Relaxed surfaces of Re2P (Pnma)

Miller indices refer to the conventional cell with roughly a = 5.5 Å, b = 2.9 Å, c = 10.0 Å. A slab's termination, or an adsorbate's site, needn't be the most stable one. Unless it was free, the lattice is the bulk crystal's, which may come from another functional.

A (101) slab (24 P and 48 Re atoms), relaxed in r2SCAN:
72
Lattice="5.892 0 0 0 11.4729 0 0 0 29.0835" pbc="T T F"
P 3.66 8.465 7.542
P 5.17 11.458 7.459
Re 0.885 1.594 8.097
Re 3.543 1.593 8.109
P 5.17 3.683 8.145
P 2.217 3.797 8.147
Re 0.731 5.746 8.715
Re 3.679 5.798 8.685
Re 3.687 10.383 9.087
Re 0.735 10.439 9.161
Re 2.171 8.017 9.364
Re 5.18 7.987 9.359
Re 0.739 3.436 10.036
Re 3.689 3.456 10.016
Re 2.208 1.002 10.229
Re 5.162 1.052 10.249
Re 2.211 5.642 10.873
Re 5.149 5.63 10.872
P 3.679 7.7 11.127
P 0.729 7.686 11.197
Re 2.215 9.984 11.421
Re 5.156 9.978 11.375
P 3.697 0.163 12.128
P 2.211 2.469 12.117
P 5.156 2.485 12.109
P 0.727 0.137 12.167
Re 0.741 4.14 12.801
Re 3.677 4.141 12.795
P 2.211 6.456 13.104
P 5.154 6.462 13.106
Re 0.739 8.506 13.392
Re 3.677 8.5 13.37
Re 0.737 1.621 14.009
Re 3.685 1.619 14.005
Re 2.21 10.675 14.212
Re 5.154 10.674 14.204
Re 0.738 6.125 14.879
Re 3.682 6.124 14.872
Re 2.207 3.708 15.078
Re 5.155 3.705 15.075
Re 2.215 8.299 15.713
Re 5.153 8.294 15.691
P 0.738 10.338 15.978
P 3.681 10.343 15.98
Re 2.215 1.186 16.288
Re 5.151 1.187 16.283
P 5.165 5.189 16.917
P 0.736 2.842 16.975
P 3.681 2.857 16.966
P 2.195 5.164 16.955
Re 0.736 6.822 17.709
Re 3.677 6.816 17.662
P 5.163 9.114 17.887
P 2.213 9.099 17.956
Re 0.743 11.17 18.212
Re 3.681 11.157 18.211
Re 0.73 4.275 18.834
Re 3.684 4.324 18.855
Re 5.153 1.891 19.048
Re 2.203 1.87 19.067
Re 0.712 8.812 19.725
Re 3.721 8.783 19.719
Re 5.157 6.361 19.922
Re 2.205 6.416 19.996
Re 2.213 11.002 20.398
Re 5.161 11.054 20.368
P 3.675 1.53 20.937
P 0.722 1.644 20.938
Re 2.349 3.734 20.974
Re 5.007 3.732 20.987
P 2.232 8.334 21.542
P 0.722 5.341 21.624

A (101) slab (12 P and 24 Re atoms), relaxed in r2SCAN with the first 12 atoms held:
36
Lattice="2.946 0 0 0 11.4729 0 0 0 28.3879" pbc="T T F"
Re 0.736 4.151 12.104
P 2.209 6.432 12.397
Re 0.736 8.503 12.686
Re 0.736 1.628 13.312
Re 2.209 10.668 13.523
Re 0.736 6.132 14.169
Re 2.209 3.699 14.381
Re 2.209 8.296 15.007
P 0.736 10.367 15.296
Re 2.209 1.176 15.588
P 0.736 2.833 16.284
P 2.209 5.157 16.252
P 2.209 3.682 7.446
Re 0.736 1.461 7.482
Re 0.736 5.757 8.003
Re 0.736 10.427 8.501
Re 2.209 8.032 8.651
Re 0.736 3.406 9.319
Re 2.209 1.018 9.574
Re 2.209 5.626 10.163
P 0.736 7.703 10.416
Re 2.209 9.982 10.741
P 2.209 2.484 11.433
P 0.736 0.148 11.479
Re 0.736 6.806 16.992
P 2.209 9.114 17.186
Re 0.736 11.144 17.544
Re 0.736 4.286 18.16
Re 2.209 1.848 18.378
Re 0.736 8.777 19.025
Re 2.209 6.385 19.36
Re 2.209 10.999 19.715
P 0.736 1.589 20.258
Re 2.209 3.732 20.307
P 2.209 8.413 20.893
P 0.736 5.389 21.123

A (013) slab (20 P and 40 Re atoms), relaxed in r2SCAN:
60
Lattice="5.5277 0 0 0 13.3859 0 0 0 23.8594" pbc="T T F"
P 3.615 1.563 7.15
P 4.676 8.256 7.15
P 1.931 4.212 7.285
P 0.833 10.905 7.285
Re 0.652 6.131 7.482
Re 2.112 12.824 7.482
Re 4.387 3.837 7.551
Re 3.905 10.53 7.551
Re 1.113 1.911 7.766
Re 3.358 6.39 7.785
Re 1.651 8.604 7.766
Re 4.934 13.083 7.785
Re 0.756 4.083 9.45
Re 2.008 10.776 9.45
Re 4.613 1.907 9.575
P 4.926 6.426 9.56
Re 3.678 8.6 9.575
P 3.365 13.119 9.56
P 2.265 2.318 9.781
P 0.499 9.01 9.781
Re 1.742 6.665 9.88
Re 1.022 13.358 9.88
Re 3.545 4.565 9.97
Re 4.746 11.258 9.97
Re 0.845 2.107 11.665
Re 1.919 8.8 11.665
Re 4.563 0.001 11.793
P 5.001 4.445 11.779
Re 3.728 6.694 11.793
P 3.291 11.138 11.779
P 2.237 0.303 12.081
Re 1.799 4.747 12.067
P 0.527 6.996 12.081
Re 0.965 11.44 12.067
Re 3.609 2.641 12.194
Re 4.683 9.334 12.194
Re 0.782 0.183 13.889
Re 1.982 6.876 13.889
Re 3.786 4.776 13.98
Re 4.506 11.469 13.98
P 5.029 2.43 14.079
P 3.263 9.123 14.079
Re 1.849 2.841 14.285
P 0.601 5.015 14.299
Re 0.914 9.534 14.285
P 2.163 11.708 14.299
Re 3.52 0.665 14.41
Re 4.772 7.358 14.41
Re 3.877 2.837 16.093
Re 2.17 5.051 16.075
Re 4.415 9.53 16.093
Re 0.594 11.744 16.075
Re 1.623 0.911 16.309
Re 1.141 7.604 16.309
Re 4.876 5.31 16.378
Re 3.416 12.003 16.378
P 4.695 0.536 16.574
P 3.596 7.229 16.574
P 0.851 3.185 16.709
P 1.912 9.878 16.709

A (210) slab (24 P and 48 Re atoms), relaxed in r2SCAN:
72
Lattice="8.079 0 0 0 10.0535 0 0 0 25.001" pbc="T T F"
P 5.104 2.277 6.755
P 1.065 2.75 6.755
P 3.046 6.421 7.079
P 7.086 8.659 7.079
Re 0.664 0.419 7.436
Re 4.703 4.607 7.436
Re 3.031 2.025 7.508
Re 7.071 3.001 7.508
Re 5.171 7.259 7.572
Re 1.132 7.822 7.572
Re 7.203 5.682 7.743
Re 3.163 9.399 7.743
Re 6.838 0.633 9.298
Re 2.799 4.393 9.298
P 0.935 6.02 9.288
P 4.974 9.06 9.288
Re 2.979 7.184 9.447
Re 7.018 7.897 9.447
Re 1.057 2.144 9.539
Re 5.097 2.883 9.539
P 3.181 1.078 9.557
P 7.22 3.949 9.557
Re 5.2 5.685 9.72
Re 1.161 9.395 9.72
Re 4.728 0.648 11.278
Re 0.688 4.379 11.278
P 6.854 6.04 11.393
Re 0.805 7.157 11.403
Re 4.845 7.923 11.403
P 2.815 9.04 11.393
P 0.994 1.055 11.601
Re 7.011 2.129 11.561
Re 2.972 2.897 11.561
P 5.033 3.972 11.601
Re 3.076 5.678 11.7
Re 7.115 9.402 11.7
Re 2.597 0.651 13.301
Re 6.637 4.375 13.301
P 4.679 6.081 13.4
Re 6.741 7.156 13.44
Re 2.702 7.924 13.44
P 0.64 8.999 13.4
P 6.898 1.013 13.608
Re 4.868 2.131 13.598
Re 0.828 2.896 13.598
P 2.858 4.013 13.608
Re 0.945 5.674 13.723
Re 4.985 9.406 13.723
Re 0.473 0.659 15.281
Re 4.512 4.368 15.281
P 2.492 6.105 15.444
P 6.532 8.976 15.444
Re 4.616 7.17 15.462
Re 0.577 7.91 15.462
Re 2.695 2.157 15.554
Re 6.734 2.87 15.554
P 4.738 0.994 15.713
P 0.699 4.033 15.713
Re 6.914 5.66 15.703
Re 2.874 9.42 15.703
Re 6.549 0.655 17.258
Re 2.51 4.372 17.258
Re 0.502 2.232 17.429
Re 4.541 2.795 17.429
Re 2.642 7.052 17.493
Re 6.681 8.028 17.493
Re 5.01 5.446 17.565
Re 0.97 9.634 17.565
P 2.627 1.394 17.922
P 6.667 3.632 17.922
P 0.569 7.304 18.246
P 4.609 7.776 18.246

A (100) slab (8 P and 16 Re atoms), relaxed in r2SCAN:
24
Lattice="2.946 0 0 0 10.0535 0 0 0 27.2479" pbc="T T F"
P 2.209 4.064 7.322
Re 0.736 5.504 8.683
Re 0.736 2.851 8.855
P 2.209 1.031 9.923
Re 2.209 7.184 10.284
Re 2.209 4.358 10.518
Re 0.736 9.416 11.164
Re 0.736 2.134 11.459
P 0.736 6.127 11.717
P 2.209 4.026 12.841
Re 2.209 7.928 13.028
Re 2.209 0.672 13.195
Re 0.736 5.698 14.053
Re 0.736 2.901 14.22
P 0.736 9.053 14.407
P 2.209 1.1 15.53
Re 2.209 7.161 15.789
Re 2.209 4.39 16.084
Re 0.736 9.385 16.73
Re 0.736 2.157 16.964
P 0.736 6.057 17.325
Re 2.209 7.877 18.393
Re 2.209 0.477 18.565
P 0.736 9.091 19.925
